Relaxed structures from a DFT study of these cases:
- tetrakis(dimethylamido)hafnium adsorbed on a full inhibitor layer of N,N-dimethylaniline (bound by PhNMe2 → C8H10N* + ½ H2; 1.9 per nm²) on bare Ru(0001)
- the reaction Hf(NMe2)4 → C8H23HfN4* + H* (by C-H scission; Hf(NMe2)4 = tetrakis(dimethylamido)hafnium) at a full inhibitor layer of N,N-dimethylaniline (bound by PhNMe2 → C8H10N* + ½ H2; 1.9 per nm²) on bare Ru(0001)
- the reaction Hf(NMe2)4 → Hf(NMe2)3* + NMe2* (Hf(NMe2)4 = tetrakis(dimethylamido)hafnium) at a full inhibitor layer of N,N-dimethylaniline (bound by PhNMe2 → C8H10N* + ½ H2; 1.9 per nm²) on bare Ru(0001)
- the reaction [C8H10N]* + Hf(NMe2)4 → NMe2* + [C8H10N]Hf(NMe2)3* (Hf(NMe2)4 = tetrakis(dimethylamido)hafnium) at a full inhibitor layer of N,N-dimethylaniline (bound by PhNMe2 → C8H10N* + ½ H2; 1.9 per nm²) on bare Ru(0001)
- tetrakis(dimethylamido)hafnium adsorbed on a full inhibitor layer of N,N-dimethylaniline (bound by PhNMe2 → C8H10N* + ½ H2; 1.9 per nm²), less one molecule per cell, on bare Ru(0001)
- the reaction Hf(NMe2)4 → C8H23HfN4* + H* (by C-H scission; Hf(NMe2)4 = tetrakis(dimethylamido)hafnium) at a full inhibitor layer of N,N-dimethylaniline (bound by PhNMe2 → C8H10N* + ½ H2; 1.9 per nm²), less one molecule per cell, on bare Ru(0001)

They can include metastable forms and reference structures, such as a clean host or a free molecule. Learned potentials proposed many of the starting structures, and made any amorphous part.

A slab (C24H30N3Ru100), relaxed in r2SCAN+rVV10 with the first 50 atoms held:
157
Lattice="13.485 0 0 -6.7425 11.6784 0 0 0 25" pbc="T T F"
Ru 0 1.557 6
Ru 2.697 1.557 6
Ru 5.394 1.557 6
Ru 8.091 1.557 6
Ru 10.788 1.557 6
Ru -1.349 3.893 6
Ru 1.348 3.893 6
Ru 4.045 3.893 6
Ru 6.742 3.893 6
Ru 9.439 3.893 6
Ru -2.697 6.229 6
Ru 0 6.229 6
Ru 2.697 6.229 6
Ru 5.394 6.229 6
Ru 8.091 6.229 6
Ru -4.046 8.564 6
Ru -1.349 8.564 6
Ru 1.348 8.564 6
Ru 4.045 8.564 6
Ru 6.742 8.564 6
Ru -5.394 10.9 6
Ru -2.697 10.9 6
Ru 0 10.9 6
Ru 2.697 10.9 6
Ru 5.394 10.9 6
Ru 1.348 0.779 8.126
Ru 4.045 0.779 8.126
Ru 6.742 0.779 8.126
Ru 9.439 0.779 8.126
Ru 12.136 0.779 8.126
Ru 0 3.114 8.126
Ru 2.697 3.114 8.126
Ru 5.394 3.114 8.126
Ru 8.091 3.114 8.126
Ru 10.788 3.114 8.126
Ru -1.349 5.45 8.126
Ru 1.348 5.45 8.126
Ru 4.045 5.45 8.126
Ru 6.742 5.45 8.126
Ru 9.439 5.45 8.126
Ru -2.697 7.786 8.126
Ru 0 7.786 8.126
Ru 2.697 7.786 8.126
Ru 5.394 7.786 8.126
Ru 8.091 7.786 8.126
Ru -4.046 10.121 8.126
Ru -1.349 10.121 8.126
Ru 1.348 10.121 8.126
Ru 4.045 10.121 8.126
Ru 6.742 10.121 8.126
Ru 8.091 1.535 10.223
Ru -0.01 1.555 10.223
Ru 2.701 1.568 10.235
Ru 5.401 1.565 10.239
Ru 1.339 3.905 10.249
Ru 4.042 3.885 10.241
Ru 6.74 3.897 10.233
Ru 9.437 3.872 10.22
Ru -2.67 6.246 10.23
Ru 2.694 6.231 10.248
Ru 5.394 6.223 10.242
Ru 8.074 6.236 10.232
Ru -1.34 8.57 10.236
Ru 4.05 8.57 10.241
Ru -0.005 10.901 10.238
Ru 2.709 10.882 10.25
Ru 10.789 1.559 10.25
Ru -1.358 3.885 10.253
Ru 0.014 6.239 10.255
Ru -4.046 8.564 10.25
Ru 1.341 8.57 10.255
Ru 6.753 8.562 10.298
Ru -5.397 10.892 10.251
Ru -2.708 10.893 10.259
Ru 5.399 10.893 10.266
Ru 1.312 0.77 12.294
Ru 4.083 0.779 12.316
Ru 6.722 0.789 12.261
Ru 9.439 0.761 12.27
Ru 12.102 0.758 12.295
Ru 8.07 3.036 12.348
Ru 5.405 3.12 12.269
Ru 10.746 3.114 12.337
Ru 6.794 5.41 12.327
Ru 9.492 5.44 12.256
Ru -1.345 5.484 12.271
Ru 1.352 5.459 12.286
Ru 4.088 5.492 12.326
Ru 5.424 7.745 12.332
Ru -2.716 7.798 12.333
Ru 2.701 7.811 12.341
Ru -1.334 10.142 12.263
Ru 4.105 10.127 12.303
Ru 6.739 10.112 12.306
Ru -0.053 3.127 12.365
Ru 2.715 3.17 12.352
Ru 0.006 7.771 12.443
Ru 8.136 7.776 12.373
Ru -4.033 10.181 12.355
Ru 1.328 10.175 12.387
C 8.873 5.707 14.332
C 4.387 6.261 14.282
H 5.103 7.18 14.29
N 3.554 0.563 14.45
C 1.092 0.98 14.435
C 2.439 1.453 14.375
C 0.012 1.956 14.415
C 10.108 3.482 14.41
C 1.651 3.796 14.413
C 10.083 4.945 14.368
C 7.562 5.052 14.365
C 2.369 7.583 14.437
C -3.248 7.711 14.396
C 2.892 8.927 14.373
C -3.506 10.803 14.351
C 8.797 2.841 14.462
C 2.729 2.867 14.471
C 0.276 3.356 14.486
C 7.594 3.593 14.459
N 8.872 7.155 14.459
C 0.916 7.407 14.516
C 0.042 8.529 14.544
C 0.601 9.869 14.496
C 2.008 10.069 14.469
H -2.575 10.305 14.637
H 12.519 1.593 14.729
H 1.903 4.817 14.704
H -2.475 5.431 14.652
H 3.926 9.075 14.686
H 0.878 -0.001 14.839
H 8.754 1.816 14.821
H 6.69 3.111 14.82
H 2.428 11 14.836
H 3.676 3.206 14.864
H -0.462 4.028 14.91
H 4.958 5.526 14.86
H 0.565 6.473 14.943
H -3.303 8.689 14.851
H -0.015 10.682 14.859
H 6.812 5.525 14.996
N 3.187 6.556 15.021
H -2.561 7.122 15.015
H -0.94 8.412 14.985
H 10.876 3.046 15.051
H -4.268 10.524 15.094
H 4.933 1.864 15.398
H 5.315 0.154 15.483
C 4.504 0.875 15.53
H 7.062 7.36 15.543
C 8.103 7.666 15.609
H 8.131 8.753 15.571
H 4.006 0.806 16.504
C 3.387 6.736 16.456
H 8.544 7.313 16.55
H 4.054 7.583 16.684
H 3.824 5.828 16.878
H 2.424 6.914 16.938

A slab (C24H30N3Ru100), relaxed in r2SCAN+rVV10 with the first 50 atoms held:
157
Lattice="13.485 0 0 -6.7425 11.6784 0 0 0 25" pbc="T T F"
Ru 0 1.557 6
Ru 2.697 1.557 6
Ru 5.394 1.557 6
Ru 8.091 1.557 6
Ru 10.788 1.557 6
Ru -1.349 3.893 6
Ru 1.348 3.893 6
Ru 4.045 3.893 6
Ru 6.742 3.893 6
Ru 9.439 3.893 6
Ru -2.697 6.229 6
Ru 0 6.229 6
Ru 2.697 6.229 6
Ru 5.394 6.229 6
Ru 8.091 6.229 6
Ru -4.046 8.564 6
Ru -1.349 8.564 6
Ru 1.348 8.564 6
Ru 4.045 8.564 6
Ru 6.742 8.564 6
Ru -5.394 10.9 6
Ru -2.697 10.9 6
Ru 0 10.9 6
Ru 2.697 10.9 6
Ru 5.394 10.9 6
Ru 1.348 0.779 8.126
Ru 4.045 0.779 8.126
Ru 6.742 0.779 8.126
Ru 9.439 0.779 8.126
Ru 12.136 0.779 8.126
Ru 0 3.114 8.126
Ru 2.697 3.114 8.126
Ru 5.394 3.114 8.126
Ru 8.091 3.114 8.126
Ru 10.788 3.114 8.126
Ru -1.349 5.45 8.126
Ru 1.348 5.45 8.126
Ru 4.045 5.45 8.126
Ru 6.742 5.45 8.126
Ru 9.439 5.45 8.126
Ru -2.697 7.786 8.126
Ru 0 7.786 8.126
Ru 2.697 7.786 8.126
Ru 5.394 7.786 8.126
Ru 8.091 7.786 8.126
Ru -4.046 10.121 8.126
Ru -1.349 10.121 8.126
Ru 1.348 10.121 8.126
Ru 4.045 10.121 8.126
Ru 6.742 10.121 8.126
Ru 8.091 1.535 10.223
Ru -0.009 1.555 10.224
Ru 2.701 1.569 10.236
Ru 5.402 1.565 10.238
Ru 10.789 1.558 10.25
Ru 1.339 3.904 10.247
Ru 4.042 3.885 10.241
Ru 6.74 3.897 10.234
Ru 9.438 3.872 10.219
Ru -2.669 6.246 10.23
Ru 2.693 6.23 10.248
Ru 5.395 6.223 10.243
Ru 8.074 6.236 10.232
Ru -1.341 8.57 10.236
Ru 4.05 8.57 10.242
Ru -0.005 10.901 10.238
Ru -1.358 3.886 10.252
Ru 0.014 6.239 10.255
Ru -4.045 8.564 10.251
Ru 1.34 8.571 10.253
Ru 6.754 8.562 10.298
Ru -5.396 10.892 10.252
Ru -2.707 10.894 10.259
Ru 2.709 10.881 10.252
Ru 5.399 10.893 10.265
Ru 1.313 0.772 12.294
Ru 4.085 0.78 12.317
Ru 6.723 0.791 12.261
Ru 9.439 0.761 12.27
Ru 12.103 0.758 12.294
Ru 8.071 3.037 12.347
Ru 5.405 3.121 12.269
Ru 10.747 3.114 12.336
Ru 6.796 5.408 12.328
Ru 9.492 5.441 12.256
Ru -1.345 5.483 12.271
Ru 1.352 5.457 12.287
Ru 4.089 5.493 12.327
Ru 5.421 7.744 12.336
Ru -2.715 7.799 12.333
Ru 2.701 7.811 12.335
Ru -1.333 10.142 12.264
Ru 4.105 10.128 12.305
Ru 6.738 10.114 12.306
Ru -0.054 3.128 12.366
Ru 2.717 3.173 12.356
Ru 0.005 7.768 12.442
Ru 8.138 7.777 12.373
Ru -4.033 10.183 12.356
Ru 1.326 10.175 12.386
C 8.877 5.707 14.332
C 4.41 6.295 14.264
H 5.128 7.225 14.256
C 1.102 0.994 14.437
C 2.451 1.462 14.382
C 0.027 1.975 14.416
C 10.116 3.484 14.41
C 1.675 3.809 14.41
C 10.089 4.947 14.367
C 7.567 5.049 14.364
C 2.386 7.604 14.431
C -3.249 7.714 14.395
C 2.881 8.96 14.367
C -3.504 10.807 14.353
N 3.562 0.566 14.452
C 8.807 2.84 14.462
C 2.747 2.873 14.475
C 0.297 3.375 14.482
C 7.602 3.589 14.46
N 8.872 7.155 14.458
C 0.937 7.4 14.511
C 0.04 8.503 14.543
C 0.573 9.854 14.492
C 1.977 10.083 14.472
H -2.469 5.434 14.65
H -2.574 10.307 14.637
H 12.534 1.617 14.733
H 1.931 4.827 14.705
H 3.915 9.128 14.671
H 0.884 0.014 14.841
H 8.767 1.815 14.821
H 6.699 3.105 14.82
H 4.998 5.578 14.847
H -3.306 8.691 14.85
H 2.378 11.02 14.843
H 3.697 3.212 14.862
H -0.438 4.049 14.911
H 0.604 6.458 14.936
H -0.059 10.654 14.855
H 10.886 3.05 15.049
H 6.82 5.518 15
N 3.224 6.595 15.018
H -2.562 7.125 15.015
H -0.936 8.369 14.989
H -4.265 10.531 15.097
H 5.359 0.187 15.433
C 4.514 0.861 15.535
H 4.891 1.877 15.459
H 7.067 7.35 15.554
C 8.106 7.665 15.611
H 8.126 8.752 15.567
C 3.446 6.798 16.448
H 4.036 0.709 16.509
H 8.556 7.319 16.551
H 4.111 7.653 16.653
H 3.895 5.9 16.876
H 2.489 6.978 16.942

A slab (C32H54HfN7Ru100), relaxed in r2SCAN+rVV10 with the first 50 atoms held:
194
Lattice="13.485 0 0 -6.7425 11.6784 0 0 0 30" pbc="T T F"
Ru 0 1.557 6
Ru 2.697 1.557 6
Ru 5.394 1.557 6
Ru 8.091 1.557 6
Ru 10.788 1.557 6
Ru -1.349 3.893 6
Ru 1.348 3.893 6
Ru 4.045 3.893 6
Ru 6.742 3.893 6
Ru 9.439 3.893 6
Ru -2.697 6.229 6
Ru 0 6.229 6
Ru 2.697 6.229 6
Ru 5.394 6.229 6
Ru 8.091 6.229 6
Ru -4.046 8.564 6
Ru -1.349 8.564 6
Ru 1.348 8.564 6
Ru 4.045 8.564 6
Ru 6.742 8.564 6
Ru -5.394 10.9 6
Ru -2.697 10.9 6
Ru 0 10.9 6
Ru 2.697 10.9 6
Ru 5.394 10.9 6
Ru 1.348 0.779 8.126
Ru 4.045 0.779 8.126
Ru 6.742 0.779 8.126
Ru 9.439 0.779 8.126
Ru 12.136 0.779 8.126
Ru 0 3.114 8.126
Ru 2.697 3.114 8.126
Ru 5.394 3.114 8.126
Ru 8.091 3.114 8.126
Ru 10.788 3.114 8.126
Ru -1.349 5.45 8.126
Ru 1.348 5.45 8.126
Ru 4.045 5.45 8.126
Ru 6.742 5.45 8.126
Ru 9.439 5.45 8.126
Ru -2.697 7.786 8.126
Ru 0 7.786 8.126
Ru 2.697 7.786 8.126
Ru 5.394 7.786 8.126
Ru 8.091 7.786 8.126
Ru -4.046 10.121 8.126
Ru -1.349 10.121 8.126
Ru 1.348 10.121 8.126
Ru 4.045 10.121 8.126
Ru 6.742 10.121 8.126
Ru 8.093 1.542 10.226
Ru 2.699 1.573 10.241
Ru 5.403 1.567 10.234
Ru 10.803 1.57 10.246
Ru 1.343 3.901 10.247
Ru 4.046 3.889 10.244
Ru 6.741 3.899 10.227
Ru 9.442 3.869 10.227
Ru -2.67 6.244 10.231
Ru 5.398 6.229 10.244
Ru 8.08 6.237 10.226
Ru -4.04 8.564 10.248
Ru -1.35 8.572 10.238
Ru 1.34 8.567 10.225
Ru -0.002 10.899 10.245
Ru 5.393 10.898 10.246
Ru 0 1.571 10.252
Ru -1.359 3.878 10.258
Ru 0.016 6.227 10.261
Ru 2.692 6.224 10.251
Ru 4.042 8.576 10.258
Ru 6.754 8.558 10.281
Ru -5.384 10.904 10.259
Ru -2.701 10.895 10.254
Ru 2.704 10.868 10.263
Ru 9.403 0.78 12.243
Ru 12.124 0.71 12.328
Ru 1.34 0.787 12.302
Ru 4.099 0.776 12.307
Ru 6.733 0.794 12.258
Ru 5.417 3.123 12.265
Ru 1.362 5.449 12.293
Ru 6.792 5.424 12.311
Ru 9.491 5.435 12.266
Ru -1.36 5.461 12.266
Ru 4.099 5.518 12.332
Ru 5.412 7.749 12.329
Ru -2.729 7.795 12.338
Ru 2.683 7.795 12.308
Ru -1.329 10.142 12.279
Ru 6.784 10.098 12.272
Ru 1.333 10.158 12.345
Ru 8.068 3.045 12.354
Ru -0.049 3.132 12.43
Ru 10.738 3.11 12.361
Ru 2.758 3.191 12.404
Ru -0.034 7.74 12.378
Ru 8.135 7.778 12.356
Ru -4.012 10.188 12.355
Ru 4.126 10.181 12.361
N 4.871 11.264 14.117
C 4.477 6.446 14.218
H 5.24 7.366 14.169
C 8.803 5.748 14.321
C 2.611 1.547 14.391
C 0.181 2.237 14.439
C 9.977 3.493 14.422
C 0.566 3.639 14.45
C 7.462 3.686 14.438
C 1.998 3.98 14.363
C 9.996 4.958 14.381
C 7.475 5.139 14.357
C 0.999 7.154 14.442
N 8.816 7.195 14.45
C -3.296 7.718 14.399
C 2.367 7.654 14.413
C 2.539 9.082 14.392
C 0.104 9.448 14.4
H 6.715 10.159 14.356
C -3.544 10.83 14.356
N 3.637 0.563 14.458
H 9.875 0.683 14.516
C 1.22 1.182 14.477
C 3 2.932 14.51
C 8.639 2.898 14.482
C -0.108 8.039 14.519
C 1.426 9.994 14.47
H 2.327 4.956 14.718
H -2.551 5.414 14.676
H 3.506 9.443 14.707
H -0.719 10.095 14.689
H -2.679 10.269 14.706
H -0.787 1.962 14.844
H 3.998 3.203 14.817
H 6.535 3.226 14.772
H -0.121 4.378 14.84
H 5.079 5.75 14.811
H 0.848 6.162 14.847
H 0.972 0.226 14.898
H 8.529 1.9 14.887
H -1.034 7.689 14.942
H -3.322 8.692 14.864
C 5.839 10.54 14.924
H 1.558 10.968 14.921
H 6.761 5.629 15.012
N 3.369 6.837 15.048
H -2.658 7.096 15.036
H 5.584 0.246 15.133
C 10.698 0.21 15.055
H 10.722 3.042 15.08
H -4.359 10.629 15.067
H 5.39 9.656 15.399
C 4.683 0.753 15.477
H 6.997 7.488 15.505
H 4.927 1.802 15.612
C 8.059 7.703 15.608
H 8.183 8.784 15.637
H 11.201 0.985 15.654
H 6.224 11.181 15.731
H 3.541 11.164 15.772
H 4.355 0.335 16.437
C 3.741 7.299 16.381
H 4.244 8.277 16.369
H 8.442 7.266 16.539
H -1.393 3.705 16.582
H 3.661 4.637 16.563
Hf 1.449 2.683 16.652
H -1.087 5.451 16.669
H 4.431 6.588 16.837
H 5.083 3.642 16.938
H 2.851 7.382 17.009
H -4.538 11.487 17.115
C -0.954 4.493 17.2
C 4.102 3.981 17.317
H -6.099 10.694 17.377
N 0.44 4.231 17.496
N 3.22 2.881 17.635
N 0.653 1.121 17.685
C -5.443 11.504 17.731
H 0.869 6.251 17.935
H -1.552 4.552 18.121
H 12.215 0.393 18.183
H 4.305 4.593 18.21
C 0.958 5.251 18.386
C -0.529 1.133 18.523
H 4.755 1.686 18.461
H -1 2.115 18.515
H 2.006 5.069 18.619
C 3.762 2.089 18.718
H -5.146 11.245 18.758
H 3.108 1.253 18.959
H 0.396 5.274 19.332
H -0.279 0.885 19.566
H 3.89 2.696 19.627

A slab (C32H54HfN7Ru100), relaxed in r2SCAN+rVV10 with the first 50 atoms held:
194
Lattice="13.485 0 0 -6.7425 11.6784 0 0 0 30" pbc="T T F"
Ru 0 1.557 6
Ru 2.697 1.557 6
Ru 5.394 1.557 6
Ru 8.091 1.557 6
Ru 10.788 1.557 6
Ru -1.349 3.893 6
Ru 1.348 3.893 6
Ru 4.045 3.893 6
Ru 6.742 3.893 6
Ru 9.439 3.893 6
Ru -2.697 6.229 6
Ru 0 6.229 6
Ru 2.697 6.229 6
Ru 5.394 6.229 6
Ru 8.091 6.229 6
Ru -4.046 8.564 6
Ru -1.349 8.564 6
Ru 1.348 8.564 6
Ru 4.045 8.564 6
Ru 6.742 8.564 6
Ru -5.394 10.9 6
Ru -2.697 10.9 6
Ru 0 10.9 6
Ru 2.697 10.9 6
Ru 5.394 10.9 6
Ru 1.348 0.779 8.126
Ru 4.045 0.779 8.126
Ru 6.742 0.779 8.126
Ru 9.439 0.779 8.126
Ru 12.136 0.779 8.126
Ru 0 3.114 8.126
Ru 2.697 3.114 8.126
Ru 5.394 3.114 8.126
Ru 8.091 3.114 8.126
Ru 10.788 3.114 8.126
Ru -1.349 5.45 8.126
Ru 1.348 5.45 8.126
Ru 4.045 5.45 8.126
Ru 6.742 5.45 8.126
Ru 9.439 5.45 8.126
Ru -2.697 7.786 8.126
Ru 0 7.786 8.126
Ru 2.697 7.786 8.126
Ru 5.394 7.786 8.126
Ru 8.091 7.786 8.126
Ru -4.046 10.121 8.126
Ru -1.349 10.121 8.126
Ru 1.348 10.121 8.126
Ru 4.045 10.121 8.126
Ru 6.742 10.121 8.126
Ru 8.093 1.542 10.227
Ru 2.699 1.573 10.241
Ru 5.403 1.567 10.234
Ru 10.803 1.569 10.246
Ru 1.343 3.901 10.246
Ru 4.046 3.889 10.245
Ru 6.741 3.899 10.227
Ru 9.442 3.869 10.227
Ru -2.671 6.243 10.231
Ru 5.398 6.229 10.244
Ru 8.079 6.238 10.227
Ru -4.04 8.565 10.248
Ru -1.35 8.572 10.238
Ru 1.34 8.567 10.224
Ru -0.002 10.899 10.243
Ru 5.393 10.898 10.247
Ru -0.001 1.571 10.253
Ru -1.359 3.878 10.258
Ru 0.017 6.227 10.261
Ru 2.693 6.225 10.251
Ru 4.042 8.575 10.257
Ru 6.753 8.558 10.282
Ru -5.384 10.903 10.259
Ru -2.701 10.895 10.254
Ru 2.704 10.868 10.262
Ru 9.403 0.78 12.243
Ru 12.122 0.709 12.329
Ru 1.338 0.787 12.301
Ru 4.099 0.774 12.307
Ru 6.732 0.795 12.258
Ru 5.417 3.123 12.266
Ru 1.362 5.449 12.293
Ru 6.792 5.424 12.312
Ru 9.491 5.435 12.265
Ru -1.361 5.46 12.266
Ru 4.099 5.518 12.333
Ru 5.411 7.748 12.329
Ru -2.729 7.794 12.336
Ru 2.683 7.796 12.31
Ru -1.33 10.144 12.278
Ru 6.785 10.098 12.272
Ru 1.333 10.159 12.341
Ru 8.068 3.045 12.354
Ru -0.05 3.132 12.43
Ru 10.739 3.109 12.359
Ru 2.757 3.193 12.402
Ru -0.035 7.739 12.376
Ru 8.135 7.779 12.357
Ru -4.011 10.189 12.357
Ru 4.125 10.18 12.361
N 4.865 11.263 14.118
C 4.475 6.438 14.224
H 5.234 7.357 14.176
C 8.804 5.749 14.322
C 2.61 1.545 14.392
C 0.179 2.233 14.437
C 9.975 3.493 14.419
C 0.563 3.636 14.45
C 7.461 3.689 14.442
C 1.995 3.978 14.363
C 9.996 4.958 14.381
C 7.475 5.141 14.359
C 0.997 7.145 14.442
C 2.365 7.643 14.412
C -3.292 7.717 14.396
C 2.54 9.071 14.393
C 0.105 9.438 14.393
H 6.705 10.155 14.362
C -3.543 10.83 14.361
N 3.636 0.563 14.455
H 9.865 0.68 14.51
C 1.219 1.178 14.474
C 2.996 2.93 14.511
C 8.637 2.901 14.483
N 8.819 7.197 14.451
C -0.109 8.03 14.518
C 1.427 9.985 14.464
H 2.324 4.953 14.723
H -2.55 5.412 14.676
H 3.504 9.428 14.719
H -0.719 10.084 14.681
H -2.678 10.27 14.714
H -0.788 1.957 14.844
H 3.995 3.202 14.808
H 6.534 3.231 14.781
H -0.125 4.373 14.844
H 5.077 5.74 14.815
H 0.845 6.153 14.848
H 0.971 0.222 14.895
H 8.527 1.901 14.885
H -1.035 7.682 14.941
H -3.315 8.691 14.86
C 5.832 10.542 14.93
H 1.558 10.957 14.919
H 6.76 5.634 15.012
H -2.654 7.094 15.033
C 10.689 0.208 15.052
H 10.723 3.039 15.072
N 3.363 6.824 15.05
H -4.36 10.63 15.069
H 5.558 0.185 15.163
H 5.381 9.662 15.41
C 4.69 0.769 15.462
H 5 1.808 15.503
H 7.013 7.472 15.534
C 8.072 7.708 15.614
H 8.178 8.792 15.624
H 11.189 0.985 15.651
H 6.217 11.187 15.732
H 3.531 11.163 15.769
C 3.724 7.285 16.386
H 4.288 8.23 16.373
H 4.34 0.455 16.452
H 3.827 4.544 16.521
H 8.483 7.293 16.545
Hf 1.451 2.682 16.646
H -1.401 3.701 16.6
H -1.102 5.447 16.69
H 4.351 6.54 16.877
H 5.159 3.477 17.018
H 2.821 7.433 16.982
H -4.523 11.502 17.098
C -0.956 4.488 17.216
C 4.186 3.898 17.324
H -6.074 10.69 17.361
N 0.442 4.23 17.49
N 3.217 2.872 17.645
N 0.654 1.116 17.673
C -5.427 11.507 17.715
H 0.872 6.254 17.911
H -1.542 4.542 18.145
H 12.231 0.363 18.188
H 4.382 4.538 18.198
C 0.979 5.255 18.363
C -0.523 1.116 18.519
H -1.008 2.091 18.507
H 4.615 1.598 18.598
H 2.035 5.079 18.564
H -5.123 11.247 18.741
C 3.661 2.112 18.796
H 2.921 1.367 19.081
H 0.445 5.277 19.324
H -0.264 0.88 19.562
H 3.828 2.771 19.66

A slab (C24H44HfN6Ru100), relaxed in r2SCAN+rVV10 with the first 50 atoms held:
175
Lattice="13.485 0 0 -6.7425 11.6784 0 0 0 27.5" pbc="T T F"
Ru 0 1.557 6
Ru 2.697 1.557 6
Ru 5.394 1.557 6
Ru 8.091 1.557 6
Ru 10.788 1.557 6
Ru -1.349 3.893 6
Ru 1.348 3.893 6
Ru 4.045 3.893 6
Ru 6.742 3.893 6
Ru 9.439 3.893 6
Ru -2.697 6.229 6
Ru 0 6.229 6
Ru 2.697 6.229 6
Ru 5.394 6.229 6
Ru 8.091 6.229 6
Ru -4.046 8.564 6
Ru -1.349 8.564 6
Ru 1.348 8.564 6
Ru 4.045 8.564 6
Ru 6.742 8.564 6
Ru -5.394 10.9 6
Ru -2.697 10.9 6
Ru 0 10.9 6
Ru 2.697 10.9 6
Ru 5.394 10.9 6
Ru 1.348 0.779 8.126
Ru 4.045 0.779 8.126
Ru 6.742 0.779 8.126
Ru 9.439 0.779 8.126
Ru 12.136 0.779 8.126
Ru 0 3.114 8.126
Ru 2.697 3.114 8.126
Ru 5.394 3.114 8.126
Ru 8.091 3.114 8.126
Ru 10.788 3.114 8.126
Ru -1.349 5.45 8.126
Ru 1.348 5.45 8.126
Ru 4.045 5.45 8.126
Ru 6.742 5.45 8.126
Ru 9.439 5.45 8.126
Ru -2.697 7.786 8.126
Ru 0 7.786 8.126
Ru 2.697 7.786 8.126
Ru 5.394 7.786 8.126
Ru 8.091 7.786 8.126
Ru -4.046 10.121 8.126
Ru -1.349 10.121 8.126
Ru 1.348 10.121 8.126
Ru 4.045 10.121 8.126
Ru 6.742 10.121 8.126
Ru 0.005 1.561 10.237
Ru 2.711 1.566 10.244
Ru 8.093 1.563 10.237
Ru 10.791 1.564 10.249
Ru 1.34 3.891 10.244
Ru -2.701 6.222 10.238
Ru 2.697 6.224 10.243
Ru 5.41 6.223 10.223
Ru -4.044 8.554 10.226
Ru -1.344 8.559 10.244
Ru 1.342 8.573 10.239
Ru 4.051 8.563 10.235
Ru 6.743 8.551 10.248
Ru 0.004 10.899 10.248
Ru 5.391 1.561 10.255
Ru -1.353 3.887 10.254
Ru 4.053 3.882 10.259
Ru 6.763 3.902 10.267
Ru 9.428 3.902 10.269
Ru 0.009 6.223 10.254
Ru 8.09 6.21 10.252
Ru -5.385 10.902 10.253
Ru -2.698 10.898 10.258
Ru 2.697 10.891 10.266
Ru 5.395 10.902 10.252
Ru 1.328 0.758 12.322
Ru 6.733 0.789 12.265
Ru 9.465 0.788 12.272
Ru 12.106 0.802 12.284
Ru 5.414 3.146 12.283
Ru 10.799 3.099 12.268
Ru 1.353 5.433 12.277
Ru 4.103 5.45 12.268
Ru -1.362 5.453 12.271
Ru 6.743 5.456 12.333
Ru -2.704 7.803 12.252
Ru 2.711 7.751 12.289
Ru 5.416 7.802 12.344
Ru 8.088 7.793 12.269
Ru -4.042 10.125 12.328
Ru -1.33 10.12 12.272
Ru 4.097 10.125 12.336
Ru 6.774 10.096 12.268
Ru 4.087 0.722 12.365
Ru -0.063 3.114 12.441
Ru 8.086 3.067 12.447
Ru 2.749 3.187 12.389
Ru 0.007 7.748 12.401
Ru 1.324 10.155 12.407
Ru 9.45 5.503 12.472
H -1.526 5.95 14.297
H 9.496 1.007 14.438
C 2.394 1.258 14.369
C 2.874 2.626 14.448
C 1.046 7.27 14.446
C 2.452 7.662 14.432
C 5.188 8.459 14.351
C 2.779 9.052 14.409
C -3.745 10.543 14.379
C 0.999 0.973 14.459
C 0.059 2.095 14.479
C 0.521 3.448 14.509
C 1.953 3.707 14.456
H -3.105 7.898 14.541
C 0.006 8.237 14.527
N 4.139 9.508 14.468
C 0.367 9.635 14.473
C 1.734 10.048 14.511
N 3.42 0.27 14.557
H 6.787 0.909 14.562
N 8.089 2.597 14.578
N 9.867 5.839 14.644
H 6.11 8.919 14.722
H 3.87 2.793 14.828
H -2.145 4.346 14.797
H 2.313 4.658 14.84
H 4.842 4.692 14.843
H 0.827 6.27 14.808
H 3.171 6.957 14.823
H -2.915 9.944 14.764
H -0.376 10.352 14.809
H 0.678 0.028 14.879
H -0.927 1.883 14.883
H 6.016 2.47 14.861
H 10.172 2.554 14.91
H 8.685 7.58 14.902
H 1.962 11.011 14.936
C 9.287 1.922 15.036
H -0.094 4.198 14.99
Hf 8.122 4.672 15.043
C -2.268 5.417 14.953
H 4.972 7.608 15
H -0.941 7.976 14.985
H -4.618 10.316 15.011
C 6.92 1.892 15.069
C -3.782 7.218 15.094
H 5.436 10.863 15.363
C 4.444 10.455 15.551
H 3.74 11.279 15.573
C 4.13 0.418 15.843
C 5.089 5.101 15.832
H -1.73 11.46 15.834
N 6.455 5.561 15.858
H 4.437 1.443 16.028
H -1.983 5.683 15.981
H 4.387 5.923 16.037
H 9.199 1.632 16.092
H 6.997 1.7 16.15
H -3.552 7.308 16.167
H 4.435 9.934 16.517
H 4.88 4.332 16.6
H 3.469 0.094 16.657
H 6.115 7.454 16.748
H 10.88 3.872 16.794
C 6.663 6.519 16.929
N 8.785 4.141 16.984
H 7.723 6.763 17.04
C 10.087 3.833 17.537
H 6.782 3.914 17.63
H 6.324 6.123 17.898
H 10.11 2.818 17.971
C 7.801 3.762 17.984
H 7.904 2.699 18.264
H 10.36 4.52 18.355
H 7.923 4.337 18.917
